Relaxed structures: Au4In3Sb3

Biaxial strain was applied to Au4In3Sb3 in the (0001) plane. Positive strain is tensile. Indices refer to the conventional cell of the ordered crystal (P3m1). The atoms and the rest of the lattice relaxed, so that the only stress is the imposed one.

Au4In3Sb3 (P3m1), relaxed in r2SCAN (VASP):
{"group": "P3m1", "cell": {"a": 4.585, "c": 13.294}, "sites": [["Au", "1a", 0, 0, 0.2171], ["Au", "1a", 0, 0, 0.9972], ["Au", "1b", "1/3", "2/3", 0.5006], ["Au", "1b", "1/3", "2/3", 0.7167], ["In", "1a", 0, 0, 0.4301], ["In", "1a", 0, 0, 0.7809], ["In", "1b", "1/3", "2/3", 0.2879], ["Sb", "1b", "1/3", "2/3", 0.9276], ["Sb", "1c", "2/3", "1/3", 0.1245], ["Sb", "1c", "2/3", "1/3", 0.5991]]}

Au4In3Sb3 (P3m1), -2% biaxial strain in the (0001) plane, relaxed in r2SCAN (VASP):
{"group": "P3m1", "cell": {"a": 4.494, "c": 13.625}, "sites": [["Au", "1a", 0, 0, 0.0022], ["Au", "1a", 0, 0, 0.2174], ["Au", "1b", "1/3", "2/3", 0.5005], ["Au", "1b", "1/3", "2/3", 0.7133], ["In", "1a", 0, 0, 0.4271], ["In", "1a", 0, 0, 0.7852], ["In", "1b", "1/3", "2/3", 0.2905], ["Sb", "1b", "1/3", "2/3", 0.9242], ["Sb", "1c", "2/3", "1/3", 0.1203], ["Sb", "1c", "2/3", "1/3", 0.6011]]}

Au4In3Sb3 (P3m1), -2% biaxial strain in the (0001) plane, relaxed in PBEsol (VASP):
{"group": "P3m1", "cell": {"a": 4.458, "c": 13.513}, "sites": [["Au", "1a", 0, 0, 0.0035], ["Au", "1a", 0, 0, 0.2164], ["Au", "1b", "1/3", "2/3", 0.5015], ["Au", "1b", "1/3", "2/3", 0.7125], ["In", "1a", 0, 0, 0.4267], ["In", "1a", 0, 0, 0.7851], ["In", "1b", "1/3", "2/3", 0.2908], ["Sb", "1b", "1/3", "2/3", 0.9258], ["Sb", "1c", "2/3", "1/3", 0.1166], ["Sb", "1c", "2/3", "1/3", 0.6031]]}

Au4In3Sb3 (P3m1), -1% biaxial strain in the (0001) plane, relaxed in r2SCAN (VASP):
{"group": "P3m1", "cell": {"a": 4.539, "c": 13.452}, "sites": [["Au", "1a", 0, 0, 0.2172], ["Au", "1a", 0, 0, 0.9997], ["Au", "1b", "1/3", "2/3", 0.5006], ["Au", "1b", "1/3", "2/3", 0.7151], ["In", "1a", 0, 0, 0.4286], ["In", "1a", 0, 0, 0.7832], ["In", "1b", "1/3", "2/3", 0.2893], ["Sb", "1b", "1/3", "2/3", 0.9258], ["Sb", "1c", "2/3", "1/3", 0.1224], ["Sb", "1c", "2/3", "1/3", 0.6001]]}

Au4In3Sb3 (P3m1), -1% biaxial strain in the (0001) plane, relaxed in PBEsol (VASP):
{"group": "P3m1", "cell": {"a": 4.504, "c": 13.336}, "sites": [["Au", "1a", 0, 0, 0.0013], ["Au", "1a", 0, 0, 0.2164], ["Au", "1b", "1/3", "2/3", 0.5015], ["Au", "1b", "1/3", "2/3", 0.7142], ["In", "1a", 0, 0, 0.4282], ["In", "1a", 0, 0, 0.7832], ["In", "1b", "1/3", "2/3", 0.2894], ["Sb", "1b", "1/3", "2/3", 0.9273], ["Sb", "1c", "2/3", "1/3", 0.118], ["Sb", "1c", "2/3", "1/3", 0.6025]]}

Au4In3Sb3 (P3m1), +1% biaxial strain in the (0001) plane, relaxed in r2SCAN (VASP):
{"group": "P3m1", "cell": {"a": 4.631, "c": 13.151}, "sites": [["Au", "1a", 0, 0, 0.2171], ["Au", "1a", 0, 0, 0.995], ["Au", "1b", "1/3", "2/3", 0.5006], ["Au", "1b", "1/3", "2/3", 0.7182], ["In", "1a", 0, 0, 0.4317], ["In", "1a", 0, 0, 0.7785], ["In", "1b", "1/3", "2/3", 0.2866], ["Sb", "1b", "1/3", "2/3", 0.9295], ["Sb", "1c", "2/3", "1/3", 0.1264], ["Sb", "1c", "2/3", "1/3", 0.5983]]}

Au4In3Sb3 (P3m1), +1% biaxial strain in the (0001) plane, relaxed in PBEsol (VASP):
{"group": "P3m1", "cell": {"a": 4.595, "c": 13.027}, "sites": [["Au", "1a", 0, 0, 0.2166], ["Au", "1a", 0, 0, 0.9978], ["Au", "1b", "1/3", "2/3", 0.5012], ["Au", "1b", "1/3", "2/3", 0.7171], ["In", "1a", 0, 0, 0.4314], ["In", "1a", 0, 0, 0.7787], ["In", "1b", "1/3", "2/3", 0.2865], ["Sb", "1b", "1/3", "2/3", 0.9308], ["Sb", "1c", "2/3", "1/3", 0.1204], ["Sb", "1c", "2/3", "1/3", 0.6013]]}

Au4In3Sb3 (P3m1), +2% biaxial strain in the (0001) plane, relaxed in r2SCAN (VASP):
{"group": "P3m1", "cell": {"a": 4.677, "c": 13.021}, "sites": [["Au", "1a", 0, 0, 0.2172], ["Au", "1a", 0, 0, 0.993], ["Au", "1b", "1/3", "2/3", 0.5005], ["Au", "1b", "1/3", "2/3", 0.7194], ["In", "1a", 0, 0, 0.4333], ["In", "1a", 0, 0, 0.7759], ["In", "1b", "1/3", "2/3", 0.2854], ["Sb", "1b", "1/3", "2/3", 0.9314], ["Sb", "1c", "2/3", "1/3", 0.1281], ["Sb", "1c", "2/3", "1/3", 0.5977]]}

Au4In3Sb3 (P3m1), +2% biaxial strain in the (0001) plane, relaxed in PBEsol (VASP):
{"group": "P3m1", "cell": {"a": 4.64, "c": 12.887}, "sites": [["Au", "1a", 0, 0, 0.2168], ["Au", "1a", 0, 0, 0.9961], ["Au", "1b", "1/3", "2/3", 0.501], ["Au", "1b", "1/3", "2/3", 0.7184], ["In", "1a", 0, 0, 0.4332], ["In", "1a", 0, 0, 0.7764], ["In", "1b", "1/3", "2/3", 0.2849], ["Sb", "1b", "1/3", "2/3", 0.9328], ["Sb", "1c", "2/3", "1/3", 0.1217], ["Sb", "1c", "2/3", "1/3", 0.6007]]}

Au4In3Sb3 (P3m1), +2% biaxial strain in the (0001) plane, other dimensions held, relaxed in r2SCAN (VASP):
{"group": "P3m1", "cell": {"a": 4.677, "c": 13.293}, "sites": [["Au", "1a", 0, 0, 0.2172], ["Au", "1a", 0, 0, 0.9937], ["Au", "1b", "1/3", "2/3", 0.5009], ["Au", "1b", "1/3", "2/3", 0.719], ["In", "1a", 0, 0, 0.4319], ["In", "1a", 0, 0, 0.7779], ["In", "1b", "1/3", "2/3", 0.2868], ["Sb", "1b", "1/3", "2/3", 0.9295], ["Sb", "1c", "2/3", "1/3", 0.1283], ["Sb", "1c", "2/3", "1/3", 0.5966]]}

Au4In3Sb3 (P3m1), +2% biaxial strain in the (0001) plane, other dimensions held, relaxed in PBEsol (VASP):
{"group": "P3m1", "cell": {"a": 4.64, "c": 13.176}, "sites": [["Au", "1a", 0, 0, 0.2166], ["Au", "1a", 0, 0, 0.9977], ["Au", "1b", "1/3", "2/3", 0.5016], ["Au", "1b", "1/3", "2/3", 0.7174], ["In", "1a", 0, 0, 0.4315], ["In", "1a", 0, 0, 0.7786], ["In", "1b", "1/3", "2/3", 0.2865], ["Sb", "1b", "1/3", "2/3", 0.9308], ["Sb", "1c", "2/3", "1/3", 0.1208], ["Sb", "1c", "2/3", "1/3", 0.6005]]}
